Relaxed structures: Fm-3m HfN(100) on Pm-3m ZrRu(100)

5 cells of HfN(100) on 5 of ZrRu(100), with [03-1] along [012]; the film is strained by +1.9% and +1.9% in the plane and −0.4% along its normal. The learned potential PET-MAD placed the film on the substrate, for up to three pairs of terminations. DFT then relaxed up to 6 Å on each side of the interface, with the rest of the substrate held and the rest of the film rigid, and the same atoms of each slab alone.

The interface (30 Hf, 30 N, 20 Ru and 20 Zr atoms), relaxed in r2SCAN+rVV10:
100
Lattice="3.2541 6.5082 0 -6.5082 3.2541 0 0 0 38.4" pbc="T T F"
Zr 0 0.003 6.902
Zr -3.254 3.257 6.902
Zr 0 3.257 6.902
Zr -3.254 6.511 6.902
Zr 0 6.511 6.902
Ru -1.628 1.625 8.455
Ru -4.882 4.879 8.455
Ru -1.628 4.879 8.455
Ru 1.626 4.879 8.455
Ru -1.628 8.133 8.455
Zr -6.504 3.257 10.147
Zr -3.249 3.257 10.147
Zr 0.005 3.257 10.147
Zr -3.249 6.511 10.147
Zr 0.005 6.511 10.147
Ru -1.627 1.627 11.768
Ru -4.881 4.881 11.768
Ru -1.627 4.881 11.768
Ru 1.627 4.881 11.768
Ru -1.627 8.135 11.768
Zr 0.011 3.248 13.392
Zr -3.248 3.265 13.392
Zr -0.011 6.514 13.392
Zr 3.248 6.497 13.392
Zr -3.254 6.508 13.546
Ru -1.626 1.627 14.866
Ru -4.896 4.865 14.985
Ru -1.61 4.866 14.985
Ru 1.612 4.896 14.985
Ru -1.611 8.151 14.985
Zr 0.166 3.24 16.6
Zr -3.24 3.419 16.6
Zr -0.163 6.521 16.6
Zr -3.266 9.598 16.6
Ru -1.626 1.627 17.646
Zr -3.252 6.508 17.833
Ru -1.436 4.492 18.214
Ru -5.268 4.691 18.215
Ru 1.44 5.27 18.215
Ru -1.236 8.324 18.214
Hf -1.623 1.626 20.151
Hf 0.936 3.528 20.164
Hf -3.525 4.185 20.163
Hf -0.929 6.233 20.163
Hf -2.976 8.829 20.164
N -3.894 1.972 20.297
N -1.277 3.896 20.298
N -5.862 4.534 20.298
N 1.285 5.864 20.298
N -3.251 6.507 20.261
N -1.624 1.626 22.404
N 0.977 3.571 22.403
N -3.569 4.226 22.402
N -0.969 6.189 22.402
Hf -3.251 6.507 22.443
N -2.932 8.788 22.403
Hf -1.299 3.915 22.481
Hf -5.843 4.555 22.481
Hf 1.306 5.845 22.481
Hf -0.658 8.459 22.481
Hf -1.623 1.626 24.698
N -3.898 1.953 24.74
Hf 0.985 3.582 24.689
N -1.297 3.901 24.74
Hf -3.579 4.235 24.689
N -5.857 4.554 24.74
N 1.304 5.859 24.74
Hf -0.978 6.178 24.689
N -3.25 6.507 24.733
Hf -2.922 8.78 24.689
N -1.623 1.626 26.955
Hf -3.901 1.951 26.955
N 0.98 3.579 26.955
Hf -1.298 3.904 26.955
N -3.575 4.229 26.955
Hf -5.853 4.555 26.955
Hf 1.306 5.856 26.955
N -0.972 6.182 26.955
Hf -3.25 6.507 26.955
N -2.925 8.785 26.955
Hf -1.621 1.626 29.194
N -3.899 1.951 29.22
Hf 0.983 3.578 29.194
N -1.295 3.903 29.22
Hf -3.573 4.229 29.194
N -5.851 4.554 29.22
N 1.308 5.856 29.22
Hf -0.97 6.182 29.194
N -3.248 6.507 29.22
Hf -2.922 8.785 29.194
Hf -3.897 1.951 31.338
Hf -1.294 3.904 31.338
Hf -5.849 4.555 31.338
Hf 1.31 5.856 31.338
Hf -3.246 6.507 31.338
N -1.619 1.626 31.521
N 0.984 3.579 31.521
N -3.572 4.229 31.521
N -0.968 6.182 31.521
N -2.921 8.785 31.521

The strained slab of Fm-3m HfN(100) alone (30 Hf and 30 N atoms), relaxed in r2SCAN+rVV10:
60
Lattice="3.2541 6.5082 0 -6.5082 3.2541 0 0 0 25.6" pbc="T T F"
N -3.897 1.952 7.158
N -1.294 3.905 7.158
N -5.85 4.556 7.158
N 1.309 5.857 7.158
N -3.246 6.508 7.158
Hf -1.619 1.627 7.303
Hf 0.984 3.579 7.303
Hf -3.572 4.23 7.303
Hf -0.969 6.183 7.303
Hf -2.921 8.786 7.303
N -1.62 1.628 9.385
N 0.984 3.58 9.385
N -3.572 4.231 9.385
N -0.969 6.183 9.385
N -2.921 8.787 9.385
Hf -3.897 1.953 9.49
Hf -1.294 3.905 9.49
Hf -5.85 4.556 9.49
Hf 1.309 5.858 9.49
Hf -3.247 6.509 9.49
Hf -1.619 1.628 11.647
Hf 0.984 3.581 11.647
Hf -3.572 4.232 11.647
Hf -0.969 6.184 11.647
Hf -2.921 8.787 11.647
N -3.897 1.954 11.734
N -1.294 3.906 11.734
N -5.85 4.557 11.734
N 1.309 5.859 11.734
N -3.247 6.51 11.734
N -1.619 1.629 13.917
Hf -3.897 1.954 13.917
N 0.984 3.581 13.917
Hf -1.294 3.906 13.917
N -3.572 4.232 13.917
Hf -5.85 4.557 13.917
Hf 1.309 5.859 13.917
N -0.969 6.184 13.917
Hf -3.246 6.51 13.917
N -2.921 8.788 13.917
Hf -1.617 1.629 16.156
N -3.895 1.954 16.182
Hf 0.986 3.581 16.156
N -1.292 3.906 16.182
Hf -3.57 4.232 16.156
N -5.847 4.557 16.182
N 1.312 5.858 16.182
Hf -0.966 6.184 16.156
N -3.244 6.509 16.182
Hf -2.919 8.788 16.156
Hf -3.893 1.954 18.301
Hf -1.29 3.906 18.301
Hf -5.846 4.557 18.301
Hf 1.313 5.859 18.301
Hf -3.243 6.51 18.301
N -1.615 1.629 18.484
N 0.988 3.581 18.484
N -3.568 4.232 18.484
N -0.965 6.184 18.484
N -2.917 8.788 18.484

The interface (30 Hf, 30 N, 20 Ru and 20 Zr atoms), relaxed in r2SCAN+rVV10:
100
Lattice="3.2541 6.5082 0 -6.5082 3.2541 0 0 0 38.4" pbc="T T F"
Ru -1.629 1.621 6.688
Ru -4.883 4.875 6.688
Ru -1.629 4.875 6.688
Ru 1.625 4.875 6.688
Ru -1.629 8.129 6.688
Zr -3.255 3.247 7.94
Zr -0.001 3.247 7.94
Zr -3.255 6.502 7.94
Zr -0.001 6.502 7.94
Zr -3.255 9.756 7.94
Ru -1.628 1.624 9.674
Ru -4.882 4.878 9.674
Ru -1.628 4.878 9.674
Ru 1.626 4.878 9.674
Ru -1.628 8.133 9.674
Zr 0 0 11.232
Zr -3.254 3.254 11.232
Zr 0 3.254 11.232
Zr -3.254 6.508 11.232
Zr 0 6.508 11.232
Ru -1.628 1.627 12.914
Ru -4.891 4.867 12.893
Ru -1.614 4.872 12.893
Ru 1.612 4.89 12.892
Ru -1.619 8.149 12.892
Zr -3.256 6.508 14.36
Zr -0.014 0.013 14.532
Zr -3.244 3.241 14.532
Zr -0.015 3.242 14.532
Zr 0.011 6.521 14.533
Ru -4.909 4.84 16.094
Ru -1.59 4.856 16.093
Ru 1.582 4.905 16.093
Ru -1.607 8.178 16.094
Ru -1.631 1.627 16.283
Zr -3.257 6.508 17.301
Zr 0.197 3.167 17.906
Zr -3.174 3.454 17.902
Zr 3.154 6.309 17.902
Zr -0.209 6.595 17.906
Hf -3.265 6.505 20.347
N 0.916 3.532 20.374
Hf -1.322 3.972 20.424
N -3.546 4.178 20.374
Hf -5.799 4.562 20.426
Hf 1.3 5.785 20.425
N -0.938 6.225 20.374
Hf -0.732 8.449 20.425
N -2.984 8.833 20.374
N -1.639 1.623 20.491
N 0.622 1.301 22.639
Hf -1.639 1.624 22.624
Hf 0.973 3.571 22.642
N -1.315 3.885 22.638
Hf -3.585 4.236 22.642
N 1.292 5.871 22.639
Hf -0.997 6.186 22.641
N -3.266 6.505 22.59
N -0.645 8.456 22.638
Hf -2.946 8.775 22.642
N -1.639 1.625 24.918
N 0.955 3.576 24.905
Hf -1.322 3.922 24.891
N -3.59 4.218 24.905
Hf -5.85 4.562 24.891
Hf 1.298 5.835 24.891
N -0.979 6.181 24.905
Hf -3.266 6.506 24.886
Hf -0.683 8.449 24.891
N -2.942 8.793 24.905
N 0.639 1.299 27.142
Hf -1.639 1.625 27.142
Hf 0.964 3.577 27.142
N -1.314 3.903 27.142
Hf -3.591 4.228 27.142
N 1.29 5.855 27.142
Hf -0.988 6.18 27.142
N -3.266 6.506 27.142
N -0.663 8.458 27.142
Hf -2.941 8.784 27.142
Hf 0.641 1.299 29.381
N -1.637 1.624 29.407
N 0.967 3.577 29.407
Hf -1.311 3.902 29.381
N -3.589 4.227 29.407
Hf 1.292 5.855 29.381
N -0.986 6.18 29.407
Hf -3.264 6.506 29.381
Hf -0.66 8.458 29.381
N -2.938 8.783 29.407
Hf -1.635 1.625 31.525
Hf 0.968 3.577 31.525
Hf -3.587 4.228 31.525
Hf -0.984 6.18 31.525
Hf -2.937 8.784 31.525
N 0.643 1.299 31.708
N -1.31 3.903 31.708
N 1.294 5.855 31.708
N -3.262 6.506 31.708
N -0.659 8.458 31.708
